Relaxed structures from a DFT study of Cu on Ni's site at the 1/2⟨110⟩ edge dislocation in Ni (Fm-3m)

They can include metastable forms and reference structures, such as a clean host or a free molecule. Learned potentials proposed many of the starting structures, and made any amorphous part.

The defect in the dipole's cell (CuNi743, net moment 477.4 μB), relaxed in RPBE with the first 506 atoms held:
744
Lattice="39.1815 0 0 0.065 24.6281 2.177 0 0 8.7077" pbc="T T T"
Ni 5.108 1.244 0.644
Ni 7.734 1.296 0.631
Ni 10.379 1.299 0.629
Ni 13.014 1.258 0.639
Ni 28.683 6.847 0.636
Ni 23.668 6.92 0.636
Ni 26.174 6.865 0.636
Ni 31.193 6.863 0.636
Ni 33.701 6.915 0.635
Ni 21.172 7.009 0.636
Ni 36.202 7.001 0.634
Ni 18.698 7.128 0.649
Ni 38.684 7.111 0.64
Ni 20.858 0.911 0.698
Ni 18.248 1.038 0.679
Ni 2.495 1.144 0.663
Ni 15.633 1.165 0.658
Ni 1.95 7.242 0.672
Ni 16.267 7.271 0.694
Ni 4.35 7.377 0.751
Ni 13.881 7.39 0.792
Ni 6.726 7.414 0.866
Ni 9.112 7.386 0.933
Ni 11.504 7.396 0.901
Ni 17.029 3.124 1.344
Ni 3.725 3.226 1.322
Ni 14.4 3.247 1.309
Ni 6.372 3.305 1.284
Ni 9.052 3.316 1.261
Ni 11.738 3.307 1.273
Ni 24.807 2.797 1.403
Ni 22.227 2.881 1.39
Ni 19.637 2.994 1.37
Ni 37.691 2.981 1.375
Ni 1.107 3.103 1.352
Ni 24.971 8.947 1.364
Ni 27.45 8.913 1.356
Ni 29.931 8.911 1.356
Ni 32.411 8.943 1.363
Ni 22.498 9.021 1.375
Ni 34.887 9.013 1.372
Ni 20.04 9.131 1.393
Ni 37.35 9.117 1.386
Ni 0.614 9.246 1.412
Ni 17.6 9.268 1.424
Ni 20.211 15.354 1.45
Ni 3.046 9.382 1.454
Ni 15.171 9.404 1.471
Ni 5.475 9.473 1.51
Ni 12.743 9.474 1.529
Ni 17.768 15.489 1.479
Ni 2.919 15.581 1.495
Ni 15.308 15.595 1.495
Ni 5.393 15.655 1.505
Ni 7.874 15.692 1.512
Ni 10.355 15.694 1.513
Ni 12.835 15.663 1.506
Ni 7.901 9.487 1.557
Ni 10.321 9.48 1.565
Ni 7.706 5.32 1.839
Ni 10.4 5.315 1.826
Ni 4.979 5.29 1.928
Ni 13.115 5.297 1.888
Ni 18.449 5.08 2.047
Ni 2.304 5.186 2.016
Ni 15.824 5.208 1.991
Ni 26.131 4.813 2.101
Ni 28.675 4.793 2.104
Ni 31.219 4.811 2.102
Ni 23.583 4.872 2.093
Ni 33.765 4.868 2.095
Ni 21.026 4.964 2.076
Ni 36.318 4.956 2.081
Ni 38.884 5.065 2.058
Ni 23.775 11.042 2.103
Ni 21.322 11.14 2.126
Ni 38.519 11.255 2.146
Ni 6.521 23.87 2.143
Ni 9.123 23.899 2.14
Ni 11.729 23.88 2.143
Ni 18.88 11.273 2.152
Ni 1.777 11.389 2.175
Ni 16.441 11.41 2.183
Ni 4.22 11.498 2.208
Ni 13.998 11.509 2.219
Ni 6.668 11.551 2.242
Ni 21.547 17.353 2.184
Ni 19.109 17.493 2.223
Ni 16.632 17.608 2.233
Ni 4.101 17.68 2.233
Ni 6.608 17.737 2.232
Ni 11.627 17.743 2.233
Ni 14.134 17.693 2.233
Ni 9.118 17.758 2.233
Ni 22.154 23.455 2.208
Ni 19.539 23.582 2.188
Ni 1.325 23.69 2.171
Ni 16.931 23.709 2.169
Ni 3.924 23.797 2.155
Ni 14.329 23.814 2.152
Ni 9.111 11.559 2.261
Ni 11.552 11.55 2.251
Ni 1.19 1.083 2.85
Ni 16.941 1.103 2.846
Ni 3.801 1.199 2.83
Ni 14.324 1.217 2.825
Ni 6.419 1.277 2.813
Ni 9.055 1.302 2.806
Ni 11.7 1.285 2.81
Ni 29.938 6.85 2.813
Ni 24.92 6.888 2.813
Ni 27.428 6.852 2.813
Ni 32.447 6.885 2.813
Ni 22.418 6.961 2.812
Ni 34.953 6.954 2.812
Ni 19.931 7.065 2.817
Ni 37.446 7.053 2.812
Ni 0.732 7.174 2.829
Ni 17.476 7.196 2.843
Ni 22.589 13.151 2.85
Ni 22.16 0.853 2.884
Ni 19.554 0.973 2.865
Ni 3.156 7.313 2.882
Ni 15.07 7.342 2.914
Ni 20.15 13.279 2.883
Ni 0.512 13.399 2.909
Ni 17.709 13.417 2.911
Ni 2.961 13.516 2.931
Ni 15.26 13.531 2.935
Ni 5.305 19.762 2.947
Ni 7.85 19.805 2.942
Ni 10.393 19.809 2.942
Ni 12.938 19.773 2.947
Ni 5.539 7.412 2.986
Ni 12.693 7.405 3.028
Ni 5.42 13.593 2.951
Ni 7.882 13.627 2.967
Ni 10.342 13.628 2.97
Ni 12.802 13.6 2.956
Ni 20.642 19.477 3.014
Ni 18.051 19.599 2.978
Ni 2.755 19.685 2.958
Ni 15.489 19.701 2.958
Ni 7.917 7.398 3.088
Ni 10.31 7.385 3.107
Ni 7.709 3.316 3.446
Ni 10.396 3.313 3.439
Ni 38.988 3.041 3.541
Ni 18.335 3.058 3.535
Ni 2.413 3.166 3.515
Ni 15.718 3.189 3.505
Ni 5.044 3.275 3.48
Ni 13.074 3.287 3.467
Ni 26.21 8.926 3.536
Ni 28.69 8.908 3.532
Ni 31.171 8.923 3.536
Ni 23.733 8.979 3.546
Ni 33.65 8.973 3.544
Ni 23.518 2.835 3.574
Ni 20.934 2.935 3.558
Ni 21.267 9.072 3.56
Ni 36.121 9.061 3.555
Ni 18.818 9.197 3.583
Ni 38.576 9.179 3.574
Ni 1.832 9.315 3.608
Ni 16.385 9.34 3.623
Ni 21.427 15.282 3.606
Ni 18.992 15.424 3.644
Ni 3.975 21.765 3.647
Ni 6.55 21.832 3.638
Ni 11.697 21.841 3.638
Ni 14.274 21.78 3.647
Ni 9.123 21.859 3.636
Ni 4.26 9.437 3.658
Ni 13.957 9.45 3.677
Ni 6.689 9.487 3.714
Ni 9.111 9.482 3.743
Ni 11.531 9.481 3.729
Ni 1.686 15.53 3.666
Ni 16.54 15.546 3.665
Ni 4.155 15.623 3.677
Ni 14.072 15.634 3.678
Ni 6.633 15.678 3.686
Ni 9.115 15.697 3.69
Ni 11.595 15.683 3.687
Ni 19.453 21.563 3.685
Ni 16.857 21.684 3.663
Ni 9.055 5.318 4.001
Ni 11.751 5.312 4.023
Ni 6.346 5.315 4.052
Ni 14.48 5.262 4.12
Ni 19.742 5.019 4.241
Ni 37.598 5.008 4.248
Ni 0.997 5.125 4.218
Ni 17.145 5.144 4.201
Ni 3.63 5.245 4.156
Ni 24.858 4.838 4.275
Ni 27.404 4.798 4.28
Ni 29.947 4.797 4.28
Ni 32.491 4.835 4.277
Ni 22.306 4.915 4.263
Ni 35.04 4.909 4.266
Ni 25.005 11.011 4.269
Ni 22.548 11.086 4.291
Ni 20.1 11.204 4.315
Ni 0.557 11.322 4.337
Ni 17.661 11.343 4.344
Ni 2.625 23.747 4.339
Ni 5.222 23.839 4.325
Ni 15.63 23.765 4.337
Ni 7.821 23.89 4.318
Ni 10.426 23.895 4.318
Ni 13.029 23.852 4.323
Ni 2.998 11.449 4.368
Ni 5.444 11.532 4.402
Ni 12.774 11.536 4.413
Ni 15.22 11.467 4.377
Ni 7.89 11.559 4.431
Ni 10.331 11.557 4.436
Ni 20.335 17.426 4.386
Ni 2.849 17.64 4.411
Ni 17.874 17.554 4.407
Ni 5.354 17.713 4.409
Ni 12.881 17.723 4.41
Ni 15.385 17.654 4.41
Ni 7.863 17.752 4.409
Ni 10.373 17.755 4.41
Ni 20.846 23.517 4.375
Ni 18.234 23.647 4.355
Ni 18.248 1.038 5.032
Ni 2.495 1.144 5.017
Ni 5.109 1.244 4.998
Ni 15.633 1.165 5.012
Ni 7.734 1.296 4.985
Ni 10.379 1.299 4.983
Ni 13.014 1.258 4.993
Ni 28.683 6.847 4.99
Ni 23.668 6.92 4.989
Ni 26.174 6.865 4.99
Ni 31.193 6.863 4.99
Ni 33.701 6.915 4.989
Ni 21.172 7.009 4.99
Ni 36.202 7.001 4.988
Ni 18.698 7.128 5.003
Ni 38.684 7.111 4.994
Ni 1.95 7.242 5.026
Ni 16.267 7.271 5.048
Ni 21.369 13.211 5.044
Ni 20.858 0.911 5.052
Ni 4.35 7.376 5.105
Ni 13.881 7.39 5.146
Ni 18.93 13.349 5.075
Ni 1.735 13.461 5.097
Ni 16.486 13.479 5.1
Ni 4.189 13.56 5.118
Ni 6.651 13.615 5.137
Ni 9.112 13.63 5.148
Ni 11.572 13.618 5.142
Ni 14.032 13.571 5.123
Ni 4.031 19.727 5.128
Ni 14.212 19.741 5.128
Ni 16.768 19.653 5.144
Ni 6.578 19.788 5.12
Ni 9.122 19.812 5.119
Ni 11.665 19.796 5.121
Ni 6.726 7.414 5.22
Ni 19.341 19.54 5.171
Ni 9.112 7.386 5.287
Ni 11.504 7.395 5.255
Ni 6.372 3.305 5.638
Ni 9.051 3.316 5.615
Ni 11.738 3.307 5.626
Ni 22.227 2.881 5.744
Ni 19.637 2.994 5.724
Ni 37.691 2.981 5.728
Ni 1.107 3.103 5.706
Ni 17.029 3.124 5.698
Ni 3.725 3.226 5.675
Ni 14.4 3.247 5.663
Ni 24.971 8.947 5.717
Ni 27.45 8.913 5.71
Ni 29.931 8.911 5.71
Ni 32.411 8.943 5.716
Ni 22.498 9.021 5.729
Ni 34.887 9.013 5.726
Ni 20.04 9.131 5.746
Ni 37.35 9.117 5.739
Ni 24.807 2.797 5.757
Ni 0.614 9.246 5.765
Ni 17.6 9.268 5.778
Ni 3.046 9.382 5.808
Ni 15.171 9.404 5.825
Ni 20.211 15.354 5.804
Ni 17.768 15.489 5.833
Ni 2.919 15.581 5.849
Ni 15.308 15.595 5.849
Ni 18.153 21.625 5.85
Ni 2.686 21.719 5.832
Ni 15.564 21.736 5.831
Ni 5.263 21.803 5.819
Ni 12.985 21.815 5.818
Ni 7.837 21.851 5.813
Ni 10.41 21.855 5.814
Ni 5.475 9.473 5.864
Ni 7.901 9.487 5.911
Ni 10.321 9.48 5.919
Ni 12.743 9.474 5.883
Ni 5.393 15.655 5.858
Ni 7.874 15.692 5.866
Ni 10.355 15.694 5.867
Ni 12.835 15.663 5.86
Ni 20.758 21.497 5.875
Ni 7.706 5.32 6.193
Ni 10.4 5.315 6.18
Ni 13.115 5.297 6.241
Ni 15.824 5.208 6.345
Ni 4.98 5.29 6.282
Ni 23.583 4.872 6.447
Ni 33.765 4.868 6.449
Ni 21.026 4.964 6.43
Ni 36.318 4.956 6.435
Ni 18.449 5.08 6.401
Ni 38.884 5.065 6.412
Ni 2.304 5.186 6.37
Ni 26.131 4.813 6.455
Ni 28.675 4.793 6.458
Ni 31.219 4.811 6.456
Ni 23.775 11.042 6.457
Ni 21.322 11.14 6.479
Ni 18.88 11.273 6.506
Ni 38.519 11.255 6.5
Ni 1.777 11.389 6.529
Ni 16.441 11.41 6.537
Ni 21.547 17.353 6.537
Ni 19.539 23.582 6.542
Ni 1.325 23.69 6.525
Ni 16.931 23.709 6.523
Ni 3.924 23.797 6.508
Ni 14.329 23.814 6.506
Ni 6.521 23.87 6.497
Ni 9.123 23.899 6.494
Ni 11.729 23.88 6.496
Ni 4.22 11.498 6.562
Ni 13.998 11.509 6.572
Ni 6.668 11.551 6.596
Ni 9.111 11.559 6.614
Ni 11.552 11.55 6.605
Ni 19.109 17.493 6.577
Ni 16.632 17.608 6.587
Ni 4.101 17.68 6.587
Ni 6.608 17.737 6.586
Ni 11.627 17.743 6.587
Ni 14.134 17.693 6.587
Ni 9.118 17.758 6.587
Ni 22.154 23.455 6.562
Ni 22.16 0.853 7.238
Ni 19.554 0.973 7.219
Ni 1.19 1.083 7.204
Ni 16.941 1.103 7.2
Ni 3.801 1.199 7.184
Ni 14.324 1.217 7.179
Ni 6.419 1.277 7.167
Ni 9.056 1.302 7.16
Ni 11.699 1.285 7.164
Ni 29.938 6.85 7.167
Ni 24.92 6.888 7.167
Ni 27.428 6.852 7.167
Ni 32.447 6.885 7.167
Ni 22.418 6.961 7.166
Ni 34.953 6.954 7.166
Ni 19.931 7.065 7.171
Ni 37.446 7.053 7.167
Ni 0.732 7.174 7.183
Ni 17.476 7.196 7.197
Ni 3.156 7.313 7.236
Ni 22.589 13.151 7.204
Ni 20.15 13.279 7.237
Ni 15.07 7.342 7.268
Ni 5.539 7.412 7.34
Ni 0.512 13.399 7.263
Ni 17.709 13.417 7.265
Ni 2.961 13.516 7.285
Ni 15.26 13.531 7.289
Ni 5.42 13.593 7.305
Ni 7.882 13.627 7.321
Ni 10.342 13.628 7.324
Ni 12.802 13.6 7.31
Ni 18.051 19.599 7.332
Ni 2.755 19.685 7.312
Ni 15.489 19.701 7.312
Ni 5.305 19.762 7.3
Ni 7.85 19.805 7.296
Ni 10.393 19.809 7.296
Ni 12.938 19.773 7.301
Ni 7.917 7.398 7.442
Ni 12.694 7.405 7.382
Ni 20.642 19.477 7.368
Ni 10.31 7.385 7.461
Ni 5.044 3.275 7.834
Ni 7.709 3.316 7.8
Ni 10.396 3.314 7.793
Ni 13.074 3.287 7.821
Ni 23.518 2.835 7.928
Ni 20.934 2.935 7.912
Ni 38.988 3.041 7.895
Ni 18.335 3.058 7.889
Ni 2.413 3.167 7.869
Ni 15.718 3.19 7.859
Ni 26.21 8.926 7.89
Ni 28.69 8.908 7.886
Ni 31.171 8.923 7.89
Ni 23.733 8.979 7.9
Ni 33.65 8.973 7.898
Ni 21.267 9.072 7.914
Ni 36.121 9.061 7.909
Ni 18.818 9.197 7.937
Ni 38.576 9.179 7.928
Ni 1.832 9.315 7.962
Ni 16.385 9.34 7.977
Ni 4.26 9.437 8.012
Ni 13.957 9.45 8.031
Ni 21.427 15.282 7.961
Ni 18.992 15.424 7.998
Ni 1.686 15.53 8.02
Ni 16.54 15.546 8.019
Ni 4.155 15.623 8.031
Ni 14.072 15.634 8.032
Ni 6.633 15.678 8.04
Ni 9.115 15.697 8.045
Ni 11.595 15.683 8.042
Ni 19.453 21.563 8.038
Ni 16.857 21.684 8.016
Ni 3.975 21.765 8.001
Ni 6.55 21.832 7.992
Ni 11.697 21.841 7.992
Ni 14.274 21.78 8.001
Ni 9.123 21.859 7.99
Ni 6.689 9.487 8.068
Ni 9.111 9.482 8.098
Ni 11.531 9.481 8.083
Ni 6.346 5.315 8.406
Ni 9.054 5.318 8.355
Ni 11.751 5.312 8.377
Ni 3.63 5.245 8.51
Ni 14.48 5.262 8.474
Ni 24.858 4.838 8.629
Ni 27.404 4.798 8.634
Ni 29.947 4.797 8.635
Ni 32.491 4.835 8.631
Ni 22.306 4.915 8.617
Ni 35.04 4.909 8.62
Ni 19.742 5.019 8.595
Ni 37.598 5.008 8.602
Ni 0.997 5.125 8.572
Ni 17.145 5.144 8.556
Ni 25.005 11.011 8.623
Ni 22.548 11.086 8.645
Ni 20.1 11.204 8.669
Ni 0.557 11.322 8.691
Ni 17.661 11.343 8.698
Ni 2.998 11.449 8.722
Ni 15.22 11.467 8.731
Ni 20.335 17.426 8.74
Ni 20.846 23.517 8.729
Ni 18.234 23.647 8.709
Ni 2.625 23.747 8.694
Ni 5.222 23.839 8.679
Ni 15.63 23.765 8.691
Ni 7.821 23.89 8.672
Ni 10.426 23.895 8.672
Ni 13.029 23.852 8.677
Ni 5.444 11.532 8.757
Ni 12.774 11.536 8.767
Ni 7.89 11.559 8.785
Ni 10.331 11.557 8.79
Ni 2.85 17.64 8.765
Ni 17.874 17.554 8.761
Ni 5.354 17.713 8.763
Ni 12.881 17.723 8.764
Ni 15.385 17.654 8.764
Ni 7.863 17.752 8.763
Ni 10.373 17.755 8.764
Ni 21.369 13.211 9.398
Ni 18.93 13.349 9.429
Ni 1.735 13.461 9.452
Ni 16.486 13.479 9.454
Ni 4.189 13.56 9.472
Ni 6.651 13.615 9.491
Ni 9.112 13.63 9.502
Ni 11.572 13.618 9.496
Ni 14.032 13.571 9.477
Ni 19.341 19.54 9.525
Ni 4.031 19.727 9.482
Ni 14.212 19.741 9.482
Ni 16.768 19.653 9.498
Ni 6.578 19.788 9.475
Ni 9.121 19.812 9.473
Ni 11.665 19.796 9.475
Ni 20.758 21.497 10.229
Ni 18.153 21.625 10.204
Ni 2.686 21.719 10.186
Ni 15.564 21.736 10.185
Ni 5.263 21.803 10.173
Ni 12.985 21.815 10.173
Ni 7.837 21.851 10.168
Ni 10.41 21.855 10.168
Ni 26.06 0.731 0.724
Ni 28.665 0.706 0.726
Ni 31.269 0.727 0.723
Ni 23.46 0.802 0.715
Ni 33.866 0.798 0.713
Ni 36.464 0.901 0.698
Ni 39.068 1.022 0.682
Ni 25.067 15.134 1.348
Ni 27.382 2.752 1.408
Ni 29.956 2.751 1.408
Ni 32.529 2.794 1.403
Ni 35.106 2.875 1.392
Ni 32.336 15.12 1.355
Ni 22.64 15.215 1.405
Ni 34.763 15.21 1.411
Ni 37.194 15.344 1.454
Ni 0.457 15.473 1.481
Ni 28.701 17.22 1.936
Ni 26.312 17.205 1.982
Ni 31.083 17.169 1.987
Ni 26.234 10.99 2.083
Ni 28.694 10.973 2.075
Ni 31.156 10.985 2.084
Ni 33.618 11.034 2.102
Ni 36.073 11.13 2.122
Ni 23.937 17.223 2.093
Ni 33.458 17.22 2.112
Ni 35.858 17.349 2.192
Ni 38.303 17.479 2.226
Ni 1.601 17.591 2.234
Ni 27.404 23.308 2.236
Ni 30.052 23.305 2.234
Ni 24.771 23.356 2.227
Ni 32.68 23.352 2.223
Ni 35.295 23.449 2.205
Ni 37.904 23.57 2.188
Ni 27.477 13.048 2.789
Ni 29.918 13.042 2.79
Ni 25.034 13.073 2.814
Ni 32.365 13.064 2.818
Ni 27.363 0.712 2.903
Ni 29.968 0.711 2.902
Ni 24.759 0.762 2.898
Ni 32.567 0.758 2.896
Ni 35.164 0.846 2.883
Ni 37.766 0.961 2.867
Ni 34.812 13.142 2.851
Ni 37.252 13.267 2.882
Ni 36.803 19.467 3.007
Ni 0.198 19.583 2.976
Ni 34.184 19.349 3.065
Ni 23.294 19.355 3.088
Ni 26.015 19.295 3.19
Ni 28.702 19.287 3.223
Cu 31.442 19.283 3.176
Ni 26.28 15.123 3.5
Ni 28.7 15.121 3.479
Ni 31.12 15.112 3.505
Ni 28.669 2.745 3.585
Ni 26.095 2.769 3.583
Ni 31.242 2.767 3.584
Ni 33.817 2.83 3.575
Ni 36.396 2.926 3.56
Ni 23.853 15.164 3.554
Ni 33.55 15.153 3.56
Ni 35.978 15.275 3.611
Ni 38.415 15.41 3.646
Ni 32.758 21.331 3.745
Ni 22.067 21.431 3.713
Ni 35.381 21.427 3.708
Ni 37.987 21.551 3.683
Ni 1.396 21.667 3.663
Ni 24.705 21.327 3.75
Ni 27.377 21.293 3.779
Ni 30.055 21.298 3.778
Ni 27.504 17.215 4.124
Ni 29.896 17.207 4.131
Ni 25.124 17.199 4.211
Ni 32.279 17.167 4.237
Ni 27.465 10.978 4.254
Ni 29.925 10.975 4.255
Ni 32.387 11.004 4.27
Ni 34.847 11.076 4.289
Ni 37.297 11.19 4.31
Ni 22.746 17.28 4.322
Ni 34.655 17.278 4.334
Ni 37.076 17.416 4.391
Ni 0.358 17.538 4.409
Ni 26.083 23.327 4.411
Ni 28.724 23.305 4.415
Ni 31.368 23.319 4.405
Ni 23.461 23.4 4.395
Ni 33.991 23.398 4.392
Ni 36.602 23.509 4.374
Ni 39.207 23.631 4.356
Ni 39.068 1.022 5.036
Ni 28.698 13.044 4.963
Ni 31.141 13.048 4.978
Ni 23.811 13.104 5.009
Ni 26.256 13.056 4.976
Ni 33.589 13.094 5.012
Ni 36.032 13.201 5.044
Ni 26.06 0.731 5.078
Ni 28.666 0.704 5.08
Ni 31.269 0.726 5.077
Ni 23.459 0.802 5.069
Ni 33.865 0.796 5.067
Ni 36.464 0.901 5.052
Ni 38.472 13.333 5.073
Ni 1.479 19.636 5.143
Ni 21.956 19.413 5.221
Ni 35.49 19.406 5.211
Ni 38.094 19.526 5.166
Ni 24.652 19.314 5.321
Ni 32.814 19.3 5.315
Ni 27.372 19.288 5.395
Ni 30.055 19.281 5.401
Ni 35.105 2.874 5.745
Ni 25.067 15.134 5.702
Ni 27.491 15.122 5.661
Ni 29.91 15.117 5.664
Ni 32.335 15.12 5.711
Ni 27.383 2.751 5.762
Ni 29.956 2.75 5.762
Ni 32.529 2.793 5.757
Ni 22.639 15.215 5.759
Ni 34.764 15.208 5.764
Ni 37.195 15.343 5.808
Ni 0.457 15.472 5.835
Ni 0.102 21.61 5.85
Ni 26.039 21.301 5.945
Ni 31.413 21.287 5.93
Ni 23.382 21.372 5.908
Ni 34.067 21.367 5.9
Ni 36.685 21.488 5.872
Ni 28.721 21.289 5.958
Ni 26.312 17.204 6.335
Ni 28.7 17.216 6.291
Ni 31.088 17.192 6.348
Ni 26.234 10.99 6.437
Ni 28.695 10.973 6.429
Ni 31.156 10.985 6.438
Ni 23.937 17.223 6.447
Ni 33.618 11.034 6.457
Ni 36.073 11.13 6.476
Ni 33.464 17.212 6.465
Ni 35.86 17.347 6.546
Ni 37.904 23.57 6.542
Ni 38.303 17.479 6.58
Ni 1.602 17.591 6.588
Ni 27.402 23.309 6.592
Ni 30.051 23.303 6.586
Ni 32.679 23.349 6.574
Ni 24.771 23.356 6.581
Ni 35.296 23.449 6.56
Ni 27.477 13.047 7.142
Ni 29.918 13.044 7.144
Ni 32.568 0.758 7.25
Ni 35.164 0.846 7.237
Ni 37.765 0.96 7.221
Ni 25.034 13.073 7.168
Ni 32.365 13.065 7.171
Ni 34.812 13.142 7.205
Ni 37.252 13.267 7.236
Ni 27.363 0.712 7.256
Ni 29.968 0.711 7.256
Ni 24.76 0.761 7.252
Ni 0.198 19.583 7.33
Ni 34.168 19.348 7.423
Ni 23.293 19.355 7.442
Ni 36.801 19.467 7.36
Ni 26.016 19.294 7.545
Ni 31.431 19.285 7.536
Ni 28.715 19.286 7.576
Ni 28.699 15.12 7.834
Ni 28.669 2.745 7.939
Ni 26.095 2.769 7.937
Ni 31.242 2.767 7.937
Ni 33.817 2.83 7.929
Ni 36.397 2.926 7.914
Ni 26.28 15.123 7.854
Ni 31.121 15.114 7.86
Ni 23.853 15.164 7.907
Ni 33.55 15.155 7.916
Ni 35.978 15.275 7.965
Ni 38.414 15.41 8
Ni 37.987 21.55 8.037
Ni 1.396 21.667 8.017
Ni 24.705 21.326 8.104
Ni 27.379 21.293 8.134
Ni 30.07 21.285 8.125
Ni 32.745 21.319 8.091
Ni 22.067 21.431 8.067
Ni 35.379 21.426 8.063
Ni 27.504 17.215 8.478
Ni 29.897 17.207 8.483
Ni 27.464 10.978 8.608
Ni 29.925 10.975 8.608
Ni 32.387 11.004 8.624
Ni 34.847 11.077 8.643
Ni 25.124 17.199 8.565
Ni 32.275 17.186 8.582
Ni 37.297 11.19 8.664
Ni 22.746 17.28 8.676
Ni 34.655 17.277 8.69
Ni 37.075 17.416 8.745
Ni 23.462 23.4 8.749
Ni 33.987 23.394 8.744
Ni 36.6 23.508 8.727
Ni 39.207 23.631 8.71
Ni 0.358 17.537 8.763
Ni 26.085 23.326 8.764
Ni 28.729 23.301 8.767
Ni 31.368 23.322 8.758
Ni 28.698 13.044 9.316
Ni 31.141 13.047 9.332
Ni 26.256 13.056 9.33
Ni 23.811 13.104 9.363
Ni 33.589 13.095 9.366
Ni 36.032 13.202 9.398
Ni 38.472 13.334 9.427
Ni 38.095 19.526 9.519
Ni 1.479 19.636 9.497
Ni 32.827 19.305 9.639
Ni 21.956 19.413 9.575
Ni 35.493 19.407 9.56
Ni 24.652 19.314 9.673
Ni 27.373 19.29 9.745
Ni 30.057 19.282 9.734
Ni 27.49 15.123 10.015
Ni 29.907 15.11 10.017
Ni 36.685 21.488 10.226
Ni 0.102 21.61 10.203
Ni 26.039 21.301 10.299
Ni 28.728 21.288 10.314
Ni 31.413 21.3 10.278
Ni 23.382 21.372 10.262
Ni 34.063 21.368 10.256
